Relaxed structures: Ba2CaPt7Al2

One point defect at a time was put into Ba2CaPt7Al2: Al vacancy; Pt-on-Al antisite. The perfect cell has 48 atoms. Its lattice was held, and the atoms relaxed.

Ba2CaPt7Al2 (R-3m), relaxed in r2SCAN:
{"group": "R-3m", "cell": {"a": 5.625, "c": 25.889}, "sites": [["Al", "6c", 0, 0, 0.332], ["Ba", "6c", 0, 0, 0.1403], ["Ca", "3a", 0, 0, 0], ["Pt", "3b", 0, 0, 0.5], ["Pt", "18h", 0.0041, 0.502, 0.073]]}

Ba2CaPt7Al2 (started in R-3m), relaxed in PBEsol (doubtful: it relaxed to a cell whose proportions differ from the given one's by over 8%):
{"group": "C2/m", "cell": {"a": 9.669, "b": 5.583, "c": 9.111, "beta": 110.68}, "sites": [["Al", "4i", 0.1675, 0.5, 0.0025], ["Ba", "4i", 0.1407, 0, 0.4221], ["Ca", "2a", 0, 0, 0], ["Pt", "2d", 0, 0.5, 0.5], ["Pt", "4i", 0.0728, 0.5, 0.2232], ["Pt", "8j", 0.1748, 0.2523, 0.7768]]}

Ba2CaPt7Al2 (started in R-3m), relaxed in r2SCAN+rVV10:
{"group": "C2/m", "cell": {"a": 9.704, "b": 5.603, "c": 9.169, "beta": 110.65}, "sites": [["Al", "4i", 0.1678, 0.5, 0.0034], ["Ba", "4i", 0.1406, 0, 0.4218], ["Ca", "2a", 0, 0, 0], ["Pt", "2d", 0, 0.5, 0.5], ["Pt", "4i", 0.0716, 0.5, 0.2202], ["Pt", "8j", 0.1756, 0.2528, 0.7797]]}

A neutral Al vacancy in Ba2CaPt7Al2 (R-3m), 48-atom cell, relaxed in r2SCAN:
{"group": "R3m", "cell": {"a": 11.251, "c": 25.889}, "sites": [["Al", "3a", 0, 0, 0.332], ["Al", "9b", 0.0011, 0.5005, 0.3322], ["Al", "9b", 0.1694, 0.3388, 0.0011], ["Ba", "3a", 0, 0, 0.1396], ["Ba", "3a", 0, 0, 0.8601], ["Ba", "9b", 0.1669, 0.3338, 0.4739], ["Ba", "9b", 0.167, 0.334, 0.1939], ["Ca", "3a", 0, 0, 0], ["Ca", "9b", 0.179, 0.3579, 0.3339], ["Pt", "3a", 0, 0, 0.5013], ["Pt", "9b", 0.0001, 0.5001, 0.499], ["Pt", "9b", 0.08, 0.1601, 0.595], ["Pt", "9b", 0.0804, 0.1608, 0.7382], ["Pt", "9b", 0.1642, 0.0821, 0.4073], ["Pt", "9b", 0.1685, 0.0843, 0.2594], ["Pt", "18c", 0.0018, 0.2507, 0.9273], ["Pt", "18c", 0.0831, 0.414, 0.739]]}

A neutral Al vacancy in Ba2CaPt7Al2 (R-3m), 48-atom cell, relaxed in PBEsol (doubtful: it relaxed to a cell whose proportions differ from the given one's by over 8%):
47
Lattice="5.585 -3.2245 8.5262 -5.5803 -3.2249 8.5229 -0.0027 -6.4451 -8.5229" pbc="T T T"
Ba -0.002 -6.446 -4.935
Pt -2.78 -8.051 -4.234
Pt 2.777 -8.05 -4.233
Pt -0.001 -3.237 -4.234
Pt -1.349 -7.225 -1.862
Pt 1.348 -7.225 -1.861
Pt -0.001 -4.889 -1.862
Ca 0 -9.439 -0.014
Al -2.789 -8.057 0.019
Al 2.788 -8.057 0.021
Ca -2.592 -4.95 -0.014
Ca 2.592 -4.95 -0.014
Al 0 -3.227 0.019
Ca 0 0 -0.001
Pt -2.79 -9.682 1.899
Pt 2.791 -9.682 1.901
Pt -4.197 -7.246 1.898
Pt -1.342 -7.222 1.853
Pt 1.343 -7.222 1.854
Pt 4.198 -7.246 1.901
Pt 0 -4.897 1.853
Pt -1.407 -2.412 1.898
Pt 1.407 -2.413 1.899
Ba 0.001 -9.66 3.58
Ba -2.782 -4.841 3.578
Ba 2.783 -4.841 3.58
Pt 0.001 -6.447 4.227
Ba -2.792 -8.06 4.917
Ba 2.794 -8.06 4.919
Ba 0.001 -3.222 4.917
Pt -1.416 -10.474 6.639
Pt 1.42 -10.474 6.64
Pt 0.002 -8.039 6.604
Pt -4.194 -5.662 6.637
Pt -1.376 -5.652 6.603
Pt 1.38 -5.652 6.604
Pt 4.198 -5.662 6.64
Pt -2.776 -3.207 6.637
Pt 2.78 -3.207 6.639
Al 0.002 -9.621 8.51
Al -2.746 -4.861 8.508
Al 2.75 -4.861 8.51
Al 0.002 -6.448 8.553
Pt 0.003 -8.072 10.457
Pt -1.404 -5.636 10.456
Pt 1.409 -5.636 10.457
Ba 0.004 -6.449 13.471

A neutral Pt-on-Al antisite in Ba2CaPt7Al2 (R-3m), 48-atom cell, relaxed in r2SCAN:
48
Lattice="5.626 -3.2482 8.6298 -5.6253 -3.2476 8.6295 0.0001 -6.4955 -8.6295" pbc="T T T"
Ba 0 -6.496 -5.068
Pt -1.43 -7.321 -2.034
Pt 1.431 -7.321 -2.032
Pt 0 -4.844 -2.034
Ca 0.001 -9.635 0.011
Al -2.748 -8.082 0.026
Al 2.75 -8.083 0.026
Pt -0.001 -6.495 -0.002
Ca -2.72 -4.925 0.01
Ca 2.72 -4.926 0.011
Al 0 -3.322 0.026
Pt -2.796 -9.761 1.865
Pt 2.797 -9.761 1.866
Pt -4.226 -7.285 1.865
Pt 4.227 -7.285 1.866
Pt -1.429 -2.441 1.865
Pt 1.43 -2.441 1.865
Pt -1.42 -7.316 2.069
Pt 1.421 -7.316 2.068
Pt 0 -4.855 2.069
Ba 0.001 -9.768 3.66
Ba -2.834 -4.859 3.66
Ba 2.834 -4.86 3.66
Pt 0 -6.496 4.368
Ba -2.814 -8.12 5.004
Ba 2.815 -8.12 5.004
Ba 0 -3.246 5.004
Pt 0.001 -8.1 6.736
Pt -1.389 -5.693 6.736
Pt 1.39 -5.693 6.736
Pt -1.418 -10.573 6.753
Pt 1.42 -10.573 6.754
Pt -4.24 -5.686 6.753
Pt 4.241 -5.686 6.754
Pt -2.821 -3.228 6.753
Pt 2.822 -3.229 6.753
Al 0.001 -9.728 8.595
Al 0 -6.496 8.649
Al -2.798 -4.88 8.595
Al 2.8 -4.88 8.595
Pt 0.001 -8.132 10.513
Pt -1.417 -5.677 10.513
Pt 1.418 -5.678 10.513
Pt 0.001 -9.759 12.92
Pt -2.826 -4.864 12.92
Pt 2.827 -4.864 12.92
Ba 0.001 -6.496 13.618
Ca 0.001 -6.496 17.223

A neutral Pt-on-Al antisite in Ba2CaPt7Al2 (R-3m), 48-atom cell, relaxed in PBEsol (doubtful: it relaxed to a cell whose proportions differ from the given one's by over 8%):
48
Lattice="5.585 -3.2245 8.5262 -5.5803 -3.2249 8.5229 -0.0027 -6.4451 -8.5229" pbc="T T T"
Ba -0.001 -6.446 -5
Pt -1.413 -7.261 -2.036
Pt 1.411 -7.261 -2.034
Pt -0.001 -4.816 -2.036
Ca 0 -9.57 0.015
Al -2.718 -8.016 0.018
Al 2.718 -8.016 0.019
Pt -0.002 -6.446 0.002
Ca -2.706 -4.885 0.013
Ca 2.705 -4.885 0.015
Al 0 -3.309 0.018
Pt -2.776 -9.683 1.877
Pt 2.777 -9.683 1.879
Pt -4.19 -7.233 1.877
Pt 4.191 -7.233 1.879
Pt -1.414 -2.425 1.877
Pt 1.415 -2.425 1.877
Pt -1.408 -7.26 2.072
Pt 1.408 -7.26 2.071
Pt 0.001 -4.821 2.072
Ba 0.001 -9.693 3.627
Ba -2.81 -4.824 3.626
Ba 2.812 -4.824 3.627
Pt 0.001 -6.447 4.32
Ba -2.793 -8.061 4.937
Ba 2.795 -8.06 4.938
Ba 0.001 -3.221 4.937
Pt -1.406 -10.493 6.636
Pt 1.409 -10.493 6.637
Pt 0.002 -8.046 6.624
Pt -4.205 -5.644 6.634
Pt -1.382 -5.649 6.624
Pt 1.386 -5.648 6.624
Pt 4.209 -5.644 6.637
Pt -2.798 -3.207 6.634
Pt 2.801 -3.206 6.636
Al 0.002 -9.658 8.5
Al 0.002 -6.448 8.536
Al -2.778 -4.843 8.498
Al 2.783 -4.843 8.5
Pt 0.003 -8.068 10.42
Pt -1.401 -5.638 10.419
Pt 1.406 -5.638 10.42
Pt 0.003 -9.681 12.761
Pt -2.795 -4.833 12.76
Pt 2.803 -4.833 12.761
Ba 0.004 -6.449 13.442
Ca 0.005 -6.45 17.012

A neutral Pt-on-Al antisite in Ba2CaPt7Al2 (R-3m), 48-atom cell, relaxed in r2SCAN+rVV10:
48
Lattice="5.6037 -3.2353 8.5798 -5.6025 -3.2351 8.5791 -0.0004 -6.4694 -8.5791" pbc="T T T"
Ba 0 -6.47 -5.035
Pt -1.422 -7.29 -2.031
Pt 1.422 -7.29 -2.03
Pt 0 -4.828 -2.031
Ca 0 -9.604 0.012
Al -2.734 -8.048 0.023
Al 2.735 -8.048 0.024
Pt -0.001 -6.469 0.001
Ca -2.715 -4.902 0.011
Ca 2.714 -4.903 0.012
Al 0 -3.313 0.023
Pt -2.785 -9.72 1.865
Pt 2.786 -9.721 1.866
Pt -4.208 -7.257 1.865
Pt 4.208 -7.257 1.866
Pt -1.422 -2.432 1.865
Pt 1.423 -2.432 1.865
Pt -1.415 -7.287 2.068
Pt 1.415 -7.287 2.067
Pt 0 -4.836 2.068
Ba 0 -9.728 3.646
Ba -2.822 -4.841 3.646
Ba 2.822 -4.841 3.646
Pt 0 -6.47 4.345
Ba -2.803 -8.089 4.97
Ba 2.804 -8.089 4.97
Ba 0 -3.232 4.97
Pt -1.412 -10.53 6.702
Pt 1.413 -10.531 6.703
Pt 0.001 -8.071 6.687
Pt -4.222 -5.663 6.702
Pt -1.386 -5.67 6.687
Pt 1.387 -5.67 6.687
Pt 4.224 -5.663 6.703
Pt -2.81 -3.216 6.702
Pt 2.811 -3.216 6.702
Al 0.001 -9.691 8.548
Al -2.788 -4.86 8.548
Al 2.79 -4.86 8.548
Al 0 -6.47 8.595
Pt 0.001 -8.099 10.462
Pt -1.41 -5.656 10.462
Pt 1.411 -5.656 10.462
Pt 0.001 -9.719 12.844
Pt -2.812 -4.846 12.844
Pt 2.814 -4.846 12.844
Ba 0.001 -6.47 13.531
Ca 0.002 -6.471 17.122
